Relaxed structures from a DFT study of these cases:
- a single Cu adatom on bare Si(100), with buckled dimers (p(2×2))
- a 2-atom Cu cluster on bare Si(100), with buckled dimers (p(2×2))
- a 3-atom Cu cluster on bare Si(100), with buckled dimers (p(2×2))
- a 4-atom Cu cluster on bare Si(100), with buckled dimers (p(2×2))
- a 5-atom Cu cluster on bare Si(100), with buckled dimers (p(2×2))
- a 6-atom Cu cluster on bare Si(100), with buckled dimers (p(2×2))

They can include metastable forms and reference structures, such as a clean host or a free molecule. Learned potentials proposed many of the starting structures, and made any amorphous part.

A slab (Cu5H16Si56, net moment 1 μB), relaxed in rev-vdW-DF2 with the first 32 atoms held:
77
Lattice="10.8715 0 0 0 10.8715 0 0 0 27.7" pbc="T T F"
H 0.814 0.798 2.007
H 6.227 0.815 2
H 1.92 1.904 2.007
H 7.338 1.927 2
H 3.515 3.532 2.007
H 8.969 3.509 2
H 4.622 4.638 2.007
H 10.08 4.621 2
H 6.25 6.233 2.007
H 0.791 6.251 2
H 7.356 7.34 2.007
H 1.903 7.362 2
H 3.533 8.945 2
H 8.951 8.968 2.007
H 4.644 10.056 2
H 10.057 10.074 2.007
Si 0 0 2.928
Si 5.436 0 2.928
Si 2.718 2.718 2.928
Si 8.154 2.718 2.928
Si 0 5.436 2.928
Si 5.436 5.436 2.928
Si 2.718 8.154 2.928
Si 8.154 8.154 2.928
Si 4.077 1.359 4.287
Si 9.513 1.359 4.287
Si 1.359 4.077 4.287
Si 6.795 4.077 4.287
Si 4.077 6.795 4.287
Si 9.513 6.795 4.287
Si 1.359 9.513 4.287
Si 6.795 9.513 4.287
Si 8.176 5.419 5.641
Si 5.4 8.187 5.649
Si 8.138 0.007 5.653
Si 5.438 2.706 5.658
Si 10.864 2.736 5.655
Si 2.692 5.463 5.661
Si 0.051 8.12 5.651
Si 2.732 10.848 5.66
Si 6.786 6.801 6.912
Si 9.54 9.491 6.923
Si 1.366 1.355 6.968
Si 4.054 4.088 6.966
Si 6.756 1.33 7.069
Si 9.549 4.112 7.072
Si 1.398 6.823 7.137
Si 4.035 9.486 7.115
Si 8.19 8.117 8.219
Si 2.719 2.712 8.319
Si 5.378 5.517 8.254
Si 0.013 10.831 8.277
Si 8.132 2.742 8.365
Si 0.044 5.468 8.523
Si 5.397 10.823 8.495
Si 2.73 8.156 8.642
Si 9.564 1.355 9.591
Si 6.724 4.175 9.573
Si 6.825 9.325 9.652
Si 3.974 1.363 9.809
Si 1.46 4.043 9.817
Si 9.45 6.868 9.779
Si 4.235 6.732 9.935
Si 1.244 9.622 9.904
Si 8.472 10.519 10.924
Si 0.272 2.402 11.05
Si 5.131 3.066 10.971
Si 3.361 4.814 11.047
Si 7.783 5.755 11.037
Si 10.218 8.752 11.02
Si 2.069 0.646 11.072
Si 6.059 7.609 11.225
Cu 6.624 1.258 11.902
Cu 9.02 1.757 11.941
Cu 9.528 4.133 11.861
Cu 7.176 3.642 11.982
Cu 6.687 9.611 12.156

A slab (Cu5H16Si56, net moment 1 μB), relaxed in PBEsol with the first 32 atoms held:
77
Lattice="10.8715 0 0 0 10.8715 0 0 0 27.7" pbc="T T F"
H 0.814 0.798 2.007
H 6.227 0.815 2
H 1.92 1.904 2.007
H 7.338 1.927 2
H 3.515 3.532 2.007
H 8.969 3.509 2
H 4.622 4.638 2.007
H 10.08 4.621 2
H 6.25 6.233 2.007
H 0.791 6.251 2
H 7.356 7.34 2.007
H 1.903 7.362 2
H 3.533 8.945 2
H 8.951 8.968 2.007
H 4.644 10.056 2
H 10.057 10.074 2.007
Si 0 0 2.928
Si 5.436 0 2.928
Si 2.718 2.718 2.928
Si 8.154 2.718 2.928
Si 0 5.436 2.928
Si 5.436 5.436 2.928
Si 2.718 8.154 2.928
Si 8.154 8.154 2.928
Si 4.077 1.359 4.287
Si 9.513 1.359 4.287
Si 1.359 4.077 4.287
Si 6.795 4.077 4.287
Si 4.077 6.795 4.287
Si 9.513 6.795 4.287
Si 1.359 9.513 4.287
Si 6.795 9.513 4.287
Si 8.126 0.01 5.634
Si 0.023 2.712 5.644
Si 5.43 2.714 5.627
Si 8.169 5.435 5.637
Si 2.685 5.472 5.639
Si 0.015 8.138 5.629
Si 2.758 10.833 5.646
Si 5.408 8.177 5.658
Si 1.398 1.337 6.937
Si 4.054 4.094 6.918
Si 6.802 6.814 6.947
Si 9.497 9.489 6.912
Si 6.717 1.315 7.019
Si 9.567 4.109 7.014
Si 1.403 6.875 7.069
Si 4.044 9.474 7.12
Si 5.395 5.472 8.224
Si 0.065 10.785 8.19
Si 2.741 2.712 8.26
Si 8.132 2.663 8.305
Si 8.175 8.139 8.29
Si 0.131 5.563 8.526
Si 5.391 10.835 8.496
Si 2.682 8.184 8.621
Cu 8.895 4.794 9.219
Si 9.565 1.243 9.48
Si 6.647 4.069 9.567
Si 1.532 4.077 9.741
Si 3.976 1.393 9.768
Si 4.163 6.671 9.845
Si 6.889 9.48 9.757
Si 9.554 7.047 9.857
Si 1.105 9.546 9.884
Si 1.968 0.674 10.804
Si 0.272 2.417 10.831
Si 6.117 7.519 10.834
Si 3.41 4.76 11.03
Si 8.604 10.52 10.988
Si 5.143 2.99 11.06
Si 7.785 5.748 11.076
Si 10.333 8.707 11.449
Cu 6.809 1.239 11.628
Cu 9.562 4.127 11.649
Cu 9.109 1.793 11.816
Cu 7.232 3.602 11.906

A slab (Cu5H16Si56, net moment 1 μB), relaxed in rev-vdW-DF2 with the first 32 atoms held:
77
Lattice="10.8715 0 0 0 10.8715 0 0 0 27.7" pbc="T T F"
H 0.814 0.798 2.007
H 6.227 0.815 2
H 1.92 1.904 2.007
H 7.338 1.927 2
H 3.515 3.532 2.007
H 8.969 3.509 2
H 4.622 4.638 2.007
H 10.08 4.621 2
H 6.25 6.233 2.007
H 0.791 6.251 2
H 7.356 7.34 2.007
H 1.903 7.362 2
H 3.533 8.945 2
H 8.951 8.968 2.007
H 4.644 10.056 2
H 10.057 10.074 2.007
Si 0 0 2.928
Si 5.436 0 2.928
Si 2.718 2.718 2.928
Si 8.154 2.718 2.928
Si 0 5.436 2.928
Si 5.436 5.436 2.928
Si 2.718 8.154 2.928
Si 8.154 8.154 2.928
Si 4.077 1.359 4.287
Si 9.513 1.359 4.287
Si 1.359 4.077 4.287
Si 6.795 4.077 4.287
Si 4.077 6.795 4.287
Si 9.513 6.795 4.287
Si 1.359 9.513 4.287
Si 6.795 9.513 4.287
Si 8.131 0.006 5.647
Si 5.431 2.712 5.643
Si 0.015 8.14 5.644
Si 0.023 2.712 5.658
Si 8.169 5.435 5.654
Si 2.689 5.469 5.652
Si 5.411 8.175 5.67
Si 2.754 10.835 5.661
Si 4.056 4.092 6.946
Si 9.507 9.495 6.943
Si 1.392 1.333 6.966
Si 6.72 1.308 7.043
Si 9.561 4.1 7.043
Si 6.806 6.817 6.976
Si 1.408 6.872 7.091
Si 4.05 9.475 7.14
Si 0.056 10.796 8.248
Si 8.136 2.647 8.348
Si 2.741 2.709 8.296
Si 5.399 5.47 8.264
Si 8.182 8.146 8.326
Si 5.397 10.828 8.532
Si 0.138 5.551 8.552
Si 2.687 8.185 8.652
Cu 8.907 4.783 9.299
Si 9.561 1.246 9.566
Si 6.648 4.062 9.618
Si 3.963 1.376 9.813
Si 1.515 4.055 9.791
Si 6.888 9.464 9.81
Si 4.172 6.683 9.891
Si 9.571 7.053 9.897
Si 1.132 9.56 9.94
Si 0.279 2.398 10.935
Si 2.035 0.62 11.01
Si 6.068 7.568 10.996
Si 5.135 2.983 11.106
Si 3.388 4.776 11.081
Si 7.777 5.772 11.134
Si 8.59 10.521 11.073
Si 10.377 8.679 11.527
Cu 6.799 1.252 11.825
Cu 9.568 4.135 11.796
Cu 9.135 1.77 12.001
Cu 7.193 3.653 12.042

A slab (Cu6H16Si56), relaxed in r2SCAN+rVV10 with the first 32 atoms held:
78
Lattice="10.8715 0 0 0 10.8715 0 0 0 27.7" pbc="T T F"
H 0.814 0.798 2.007
H 6.227 0.815 2
H 1.92 1.904 2.007
H 7.338 1.927 2
H 3.515 3.532 2.007
H 8.969 3.509 2
H 4.622 4.638 2.007
H 10.08 4.621 2
H 6.25 6.233 2.007
H 0.791 6.251 2
H 7.356 7.34 2.007
H 1.903 7.362 2
H 3.533 8.945 2
H 8.951 8.968 2.007
H 4.644 10.056 2
H 10.057 10.074 2.007
Si 0 0 2.928
Si 5.436 0 2.928
Si 2.718 2.718 2.928
Si 8.154 2.718 2.928
Si 0 5.436 2.928
Si 5.436 5.436 2.928
Si 2.718 8.154 2.928
Si 8.154 8.154 2.928
Si 4.077 1.359 4.287
Si 9.513 1.359 4.287
Si 1.359 4.077 4.287
Si 6.795 4.077 4.287
Si 4.077 6.795 4.287
Si 9.513 6.795 4.287
Si 1.359 9.513 4.287
Si 6.795 9.513 4.287
Si 8.147 0.012 5.635
Si 5.451 2.707 5.635
Si 5.417 8.172 5.647
Si 2.733 10.857 5.648
Si 10.852 2.745 5.653
Si 8.176 5.421 5.653
Si 2.682 5.461 5.652
Si 0.03 8.114 5.651
Si 1.361 1.367 6.941
Si 4.066 4.091 6.918
Si 6.798 6.799 6.94
Si 9.53 9.497 6.916
Si 6.819 1.38 7.03
Si 9.543 4.111 7.088
Si 1.328 6.761 7.123
Si 4.053 9.491 7.066
Si 10.865 10.858 8.25
Si 2.707 2.761 8.265
Si 5.424 5.431 8.253
Si 8.195 8.144 8.263
Si 5.441 0.006 8.368
Si 8.184 2.749 8.426
Si 2.685 8.119 8.495
Si 10.865 5.429 8.614
Si 4.017 1.399 9.604
Si 6.836 9.454 9.603
Si 9.667 1.389 9.668
Si 6.826 4.232 9.672
Si 4.165 6.763 9.778
Si 1.329 9.604 9.775
Si 1.395 3.907 9.895
Si 9.339 6.831 9.891
Si 3.49 4.676 10.662
Si 10.111 8.928 10.654
Si 5.262 2.985 10.983
Si 8.423 10.701 10.986
Si 2.395 0.382 11.068
Si 5.817 7.834 11.066
Si 0.538 2.132 11.233
Si 7.568 5.983 11.242
Cu 4.024 9.449 11.773
Cu 4.558 0.899 11.87
Cu 9.223 2.02 11.942
Cu 7.455 3.799 11.939
Cu 6.341 10.004 11.866
Cu 6.896 1.475 12.081

A slab (Cu6H16Si56), relaxed in r2SCAN+rVV10 with the first 32 atoms held:
78
Lattice="10.8715 0 0 0 10.8715 0 0 0 27.7" pbc="T T F"
H 0.814 0.798 2.007
H 6.227 0.815 2
H 1.92 1.904 2.007
H 7.338 1.927 2
H 3.515 3.532 2.007
H 8.969 3.509 2
H 4.622 4.638 2.007
H 10.08 4.621 2
H 6.25 6.233 2.007
H 0.791 6.251 2
H 7.356 7.34 2.007
H 1.903 7.362 2
H 3.533 8.945 2
H 8.951 8.968 2.007
H 4.644 10.056 2
H 10.057 10.074 2.007
Si 0 0 2.928
Si 5.436 0 2.928
Si 2.718 2.718 2.928
Si 8.154 2.718 2.928
Si 0 5.436 2.928
Si 5.436 5.436 2.928
Si 2.718 8.154 2.928
Si 8.154 8.154 2.928
Si 4.077 1.359 4.287
Si 9.513 1.359 4.287
Si 1.359 4.077 4.287
Si 6.795 4.077 4.287
Si 4.077 6.795 4.287
Si 9.513 6.795 4.287
Si 1.359 9.513 4.287
Si 6.795 9.513 4.287
Si 8.128 0.02 5.647
Si 5.46 2.688 5.646
Si 10.855 2.73 5.635
Si 8.162 5.423 5.635
Si 2.701 5.454 5.641
Si 0.023 8.133 5.641
Si 5.406 8.194 5.649
Si 2.755 10.845 5.649
Si 1.37 1.345 6.916
Si 4.077 4.069 6.926
Si 6.777 6.808 6.916
Si 9.509 9.509 6.926
Si 9.489 4.056 7.033
Si 6.763 1.324 7.091
Si 1.388 6.82 7.067
Si 4.11 9.548 7.125
Si 0.006 0.002 8.238
Si 2.731 2.682 8.248
Si 5.44 5.44 8.239
Si 8.119 8.165 8.248
Si 8.123 2.686 8.425
Si 10.87 5.432 8.362
Si 2.756 8.19 8.5
Si 5.443 0.007 8.619
Si 1.422 4.031 9.594
Si 9.469 6.855 9.594
Si 9.481 1.189 9.667
Si 6.626 4.042 9.669
Si 4.115 6.697 9.777
Si 1.263 9.551 9.777
Si 4.029 1.543 9.896
Si 6.981 9.465 9.896
Si 6.211 7.362 10.642
Si 1.932 0.77 10.652
Si 0.168 2.45 10.97
Si 7.89 5.599 10.97
Si 3.039 5.049 11.064
Si 10.487 8.473 11.064
Si 4.878 3.311 11.247
Si 8.751 10.312 11.244
Cu 1.418 6.85 11.766
Cu 8.839 1.636 11.925
Cu 7.074 3.397 11.927
Cu 0.866 4.534 11.858
Cu 9.973 6.3 11.858
Cu 9.396 3.958 12.065

A slab (Cu6H16Si56), relaxed in r2SCAN+rVV10 with the first 32 atoms held:
78
Lattice="10.8715 0 0 0 10.8715 0 0 0 27.7" pbc="T T F"
H 0.814 0.798 2.007
H 6.227 0.815 2
H 1.92 1.904 2.007
H 7.338 1.927 2
H 3.515 3.532 2.007
H 8.969 3.509 2
H 4.622 4.638 2.007
H 10.08 4.621 2
H 6.25 6.233 2.007
H 0.791 6.251 2
H 7.356 7.34 2.007
H 1.903 7.362 2
H 3.533 8.945 2
H 8.951 8.968 2.007
H 4.644 10.056 2
H 10.057 10.074 2.007
Si 0 0 2.928
Si 5.436 0 2.928
Si 2.718 2.718 2.928
Si 8.154 2.718 2.928
Si 0 5.436 2.928
Si 5.436 5.436 2.928
Si 2.718 8.154 2.928
Si 8.154 8.154 2.928
Si 4.077 1.359 4.287
Si 9.513 1.359 4.287
Si 1.359 4.077 4.287
Si 6.795 4.077 4.287
Si 4.077 6.795 4.287
Si 9.513 6.795 4.287
Si 1.359 9.513 4.287
Si 6.795 9.513 4.287
Si 8.131 0.018 5.649
Si 0.023 2.695 5.633
Si 5.446 2.699 5.639
Si 8.152 5.439 5.629
Si 2.7 5.459 5.649
Si 0.02 8.144 5.639
Si 2.764 10.826 5.645
Si 5.401 8.189 5.664
Si 1.398 1.32 6.926
Si 4.083 4.079 6.933
Si 9.511 9.507 6.933
Si 9.525 4.065 6.976
Si 6.777 6.813 6.951
Si 6.729 1.315 7.068
Si 1.404 6.86 7.067
Si 4.074 9.516 7.15
Si 2.739 2.684 8.245
Si 0.034 10.851 8.245
Si 5.402 5.463 8.27
Si 8.127 8.188 8.27
Si 8.104 2.662 8.4
Si 0.056 5.486 8.399
Si 2.733 8.175 8.602
Si 5.414 10.857 8.602
Cu 8.606 4.984 8.981
Si 9.544 1.263 9.605
Si 1.455 4.046 9.605
Si 6.566 4.018 9.682
Si 9.572 7.023 9.682
Si 4.022 1.513 9.877
Si 4.153 6.674 9.861
Si 6.916 9.437 9.861
Si 1.205 9.567 9.877
Si 1.904 0.814 10.648
Si 0.173 2.545 10.965
Si 6.116 7.474 10.965
Si 3.137 4.937 11.085
Si 7.881 5.709 11.124
Si 8.653 10.453 11.086
Si 4.894 3.226 11.28
Si 10.364 8.696 11.28
Cu 8.889 1.765 11.846
Cu 0.954 4.701 11.846
Cu 7.1 3.507 11.914
Cu 10.083 6.49 11.914
Cu 9.464 4.126 12.032

A slab (Cu6H16Si56), relaxed in PBEsol with the first 32 atoms held:
78
Lattice="10.8715 0 0 0 10.8715 0 0 0 27.7" pbc="T T F"
H 0.814 0.798 2.007
H 6.227 0.815 2
H 1.92 1.904 2.007
H 7.338 1.927 2
H 3.515 3.532 2.007
H 8.969 3.509 2
H 4.622 4.638 2.007
H 10.08 4.621 2
H 6.25 6.233 2.007
H 0.791 6.251 2
H 7.356 7.34 2.007
H 1.903 7.362 2
H 3.533 8.945 2
H 8.951 8.968 2.007
H 4.644 10.056 2
H 10.057 10.074 2.007
Si 0 0 2.928
Si 5.436 0 2.928
Si 2.718 2.718 2.928
Si 8.154 2.718 2.928
Si 0 5.436 2.928
Si 5.436 5.436 2.928
Si 2.718 8.154 2.928
Si 8.154 8.154 2.928
Si 4.077 1.359 4.287
Si 9.513 1.359 4.287
Si 1.359 4.077 4.287
Si 6.795 4.077 4.287
Si 4.077 6.795 4.287
Si 9.513 6.795 4.287
Si 1.359 9.513 4.287
Si 6.795 9.513 4.287
Si 8.129 0.019 5.644
Si 5.458 2.689 5.643
Si 10.854 2.731 5.632
Si 8.161 5.424 5.632
Si 2.701 5.455 5.638
Si 0.022 8.133 5.638
Si 5.402 8.198 5.645
Si 2.757 10.843 5.645
Si 1.369 1.343 6.908
Si 4.079 4.074 6.923
Si 6.774 6.81 6.909
Si 9.512 9.511 6.924
Si 9.485 4.054 7.027
Si 6.758 1.321 7.081
Si 1.389 6.822 7.059
Si 4.112 9.552 7.122
Si 0.015 0.001 8.24
Si 2.736 2.674 8.237
Si 5.436 5.451 8.241
Si 8.107 8.173 8.24
Si 10.869 5.434 8.346
Si 8.116 2.682 8.412
Si 2.753 8.19 8.486
Si 5.444 0.011 8.612
Si 1.41 4.02 9.572
Si 9.455 6.846 9.572
Si 9.457 1.174 9.654
Si 6.61 4.025 9.655
Si 4.1 6.701 9.774
Si 1.263 9.535 9.775
Si 4.032 1.548 9.885
Si 6.982 9.472 9.888
Si 1.909 0.785 10.59
Si 6.22 7.349 10.592
Si 0.144 2.449 10.944
Si 7.884 5.584 10.944
Si 3.022 5.039 11.045
Si 10.472 8.459 11.046
Si 4.864 3.32 11.245
Si 8.754 10.304 11.249
Cu 1.409 6.846 11.684
Cu 0.85 4.528 11.833
Cu 9.963 6.288 11.835
Cu 8.824 1.632 11.911
Cu 7.063 3.386 11.91
Cu 9.382 3.95 12.035

A slab (Cu6H16Si56), relaxed in rev-vdW-DF2 with the first 32 atoms held:
78
Lattice="10.8715 0 0 0 10.8715 0 0 0 27.7" pbc="T T F"
H 0.814 0.798 2.007
H 6.227 0.815 2
H 1.92 1.904 2.007
H 7.338 1.927 2
H 3.515 3.532 2.007
H 8.969 3.509 2
H 4.622 4.638 2.007
H 10.08 4.621 2
H 6.25 6.233 2.007
H 0.791 6.251 2
H 7.356 7.34 2.007
H 1.903 7.362 2
H 3.533 8.945 2
H 8.951 8.968 2.007
H 4.644 10.056 2
H 10.057 10.074 2.007
Si 0 0 2.928
Si 5.436 0 2.928
Si 2.718 2.718 2.928
Si 8.154 2.718 2.928
Si 0 5.436 2.928
Si 5.436 5.436 2.928
Si 2.718 8.154 2.928
Si 8.154 8.154 2.928
Si 4.077 1.359 4.287
Si 9.513 1.359 4.287
Si 1.359 4.077 4.287
Si 6.795 4.077 4.287
Si 4.077 6.795 4.287
Si 9.513 6.795 4.287
Si 1.359 9.513 4.287
Si 6.795 9.513 4.287
Si 10.854 2.731 5.647
Si 8.162 5.423 5.648
Si 8.129 0.02 5.656
Si 5.459 2.689 5.656
Si 2.702 5.453 5.651
Si 0.021 8.134 5.651
Si 5.407 8.193 5.659
Si 2.752 10.847 5.659
Si 1.368 1.346 6.939
Si 4.08 4.072 6.947
Si 6.778 6.808 6.939
Si 9.511 9.513 6.947
Si 6.766 1.327 7.107
Si 9.485 4.053 7.058
Si 1.384 6.817 7.08
Si 4.11 9.55 7.137
Si 0.001 0.011 8.276
Si 2.731 2.685 8.278
Si 5.445 5.437 8.275
Si 8.119 8.169 8.277
Si 10.867 5.432 8.391
Si 8.119 2.684 8.466
Si 2.752 8.189 8.512
Si 5.445 0.01 8.637
Si 1.414 4.032 9.635
Si 9.466 6.851 9.633
Si 9.461 1.18 9.727
Si 6.614 4.027 9.726
Si 4.104 6.7 9.803
Si 1.263 9.539 9.804
Si 4.037 1.542 9.926
Si 6.976 9.472 9.926
Si 1.939 0.757 10.688
Si 6.19 7.377 10.691
Si 0.167 2.441 11.008
Si 7.875 5.605 11.004
Si 3.026 5.056 11.109
Si 10.489 8.464 11.109
Si 4.858 3.309 11.311
Si 8.742 10.295 11.312
Cu 1.419 6.856 11.856
Cu 0.864 4.512 11.967
Cu 9.947 6.301 11.966
Cu 8.793 1.603 12.055
Cu 7.037 3.36 12.053
Cu 9.37 3.938 12.154

A slab (Cu6H16Si56, net moment 0.3 μB), relaxed in PBEsol with the first 32 atoms held:
78
Lattice="10.8715 0 0 0 10.8715 0 0 0 27.7" pbc="T T F"
H 0.814 0.798 2.007
H 6.227 0.815 2
H 1.92 1.904 2.007
H 7.338 1.927 2
H 3.515 3.532 2.007
H 8.969 3.509 2
H 4.622 4.638 2.007
H 10.08 4.621 2
H 6.25 6.233 2.007
H 0.791 6.251 2
H 7.356 7.34 2.007
H 1.903 7.362 2
H 3.533 8.945 2
H 8.951 8.968 2.007
H 4.644 10.056 2
H 10.057 10.074 2.007
Si 0 0 2.928
Si 5.436 0 2.928
Si 2.718 2.718 2.928
Si 8.154 2.718 2.928
Si 0 5.436 2.928
Si 5.436 5.436 2.928
Si 2.718 8.154 2.928
Si 8.154 8.154 2.928
Si 4.077 1.359 4.287
Si 9.513 1.359 4.287
Si 1.359 4.077 4.287
Si 6.795 4.077 4.287
Si 4.077 6.795 4.287
Si 9.513 6.795 4.287
Si 1.359 9.513 4.287
Si 6.795 9.513 4.287
Si 8.127 0.022 5.646
Si 0.034 2.684 5.626
Si 5.444 2.705 5.635
Si 8.159 5.432 5.624
Si 2.696 5.463 5.646
Si 0.013 8.146 5.635
Si 2.769 10.821 5.642
Si 5.401 8.189 5.661
Si 1.406 1.313 6.927
Si 4.079 4.087 6.929
Si 6.783 6.808 6.942
Si 9.504 9.511 6.929
Si 9.537 4.053 6.96
Si 6.728 1.324 7.057
Si 1.395 6.862 7.057
Si 4.077 9.513 7.147
Si 2.751 2.679 8.241
Si 0.04 10.84 8.241
Si 5.415 5.465 8.269
Si 8.125 8.175 8.269
Si 8.114 2.664 8.384
Si 0.055 5.476 8.383
Si 5.407 0.004 8.585
Si 2.715 8.183 8.585
Cu 8.577 5.013 8.916
Si 9.534 1.248 9.595
Si 1.471 4.056 9.594
Si 6.566 3.997 9.668
Si 9.594 7.024 9.668
Si 4.094 6.651 9.847
Si 6.941 9.498 9.847
Si 4.029 1.523 9.873
Si 1.197 9.561 9.873
Si 1.879 0.84 10.59
Si 6.202 7.39 10.623
Si 0.154 2.565 10.93
Si 3.146 4.913 11.121
Si 7.903 5.688 11.084
Si 8.678 10.445 11.122
Si 4.913 3.224 11.283
Si 10.367 8.678 11.283
Cu 8.871 1.771 11.823
Cu 0.948 4.72 11.823
Cu 7.119 3.518 11.899
Cu 10.073 6.472 11.899
Cu 9.479 4.112 12.009

A slab (Cu6H16Si56), relaxed in rev-vdW-DF2 with the first 32 atoms held:
78
Lattice="10.8715 0 0 0 10.8715 0 0 0 27.7" pbc="T T F"
H 0.814 0.798 2.007
H 6.227 0.815 2
H 1.92 1.904 2.007
H 7.338 1.927 2
H 3.515 3.532 2.007
H 8.969 3.509 2
H 4.622 4.638 2.007
H 10.08 4.621 2
H 6.25 6.233 2.007
H 0.791 6.251 2
H 7.356 7.34 2.007
H 1.903 7.362 2
H 3.533 8.945 2
H 8.951 8.968 2.007
H 4.644 10.056 2
H 10.057 10.074 2.007
Si 0 0 2.928
Si 5.436 0 2.928
Si 2.718 2.718 2.928
Si 8.154 2.718 2.928
Si 0 5.436 2.928
Si 5.436 5.436 2.928
Si 2.718 8.154 2.928
Si 8.154 8.154 2.928
Si 4.077 1.359 4.287
Si 9.513 1.359 4.287
Si 1.359 4.077 4.287
Si 6.795 4.077 4.287
Si 4.077 6.795 4.287
Si 9.513 6.795 4.287
Si 1.359 9.513 4.287
Si 6.795 9.513 4.287
Si 0.022 2.696 5.646
Si 5.444 2.702 5.648
Si 8.153 5.437 5.643
Si 0.016 8.146 5.648
Si 8.131 0.018 5.657
Si 2.7 5.459 5.657
Si 5.404 8.186 5.676
Si 2.764 10.826 5.655
Si 1.399 1.319 6.947
Si 4.083 4.084 6.954
Si 9.524 4.066 7.003
Si 6.78 6.81 6.979
Si 9.506 9.507 6.954
Si 6.728 1.315 7.078
Si 1.403 6.862 7.078
Si 4.075 9.515 7.165
Si 2.737 2.689 8.272
Si 5.406 5.461 8.309
Si 8.129 8.184 8.309
Si 0.03 10.854 8.273
Si 8.101 2.656 8.429
Si 0.062 5.489 8.429
Si 2.73 8.174 8.62
Si 5.415 10.86 8.62
Cu 8.611 4.979 9.057
Si 9.53 1.254 9.651
Si 6.55 3.994 9.727
Si 1.464 4.06 9.651
Si 9.596 7.039 9.727
Si 4.029 1.516 9.906
Si 4.143 6.679 9.899
Si 6.91 9.447 9.899
Si 1.202 9.56 9.907
Si 1.905 0.813 10.686
Si 0.161 2.558 10.991
Si 6.098 7.492 11.021
Si 3.134 4.946 11.15
Si 7.868 5.722 11.189
Si 8.643 10.456 11.15
Si 4.883 3.215 11.352
Si 10.374 8.706 11.352
Cu 8.864 1.749 11.972
Cu 7.084 3.513 12.014
Cu 0.97 4.727 11.972
Cu 10.076 6.505 12.014
Cu 9.465 4.125 12.116
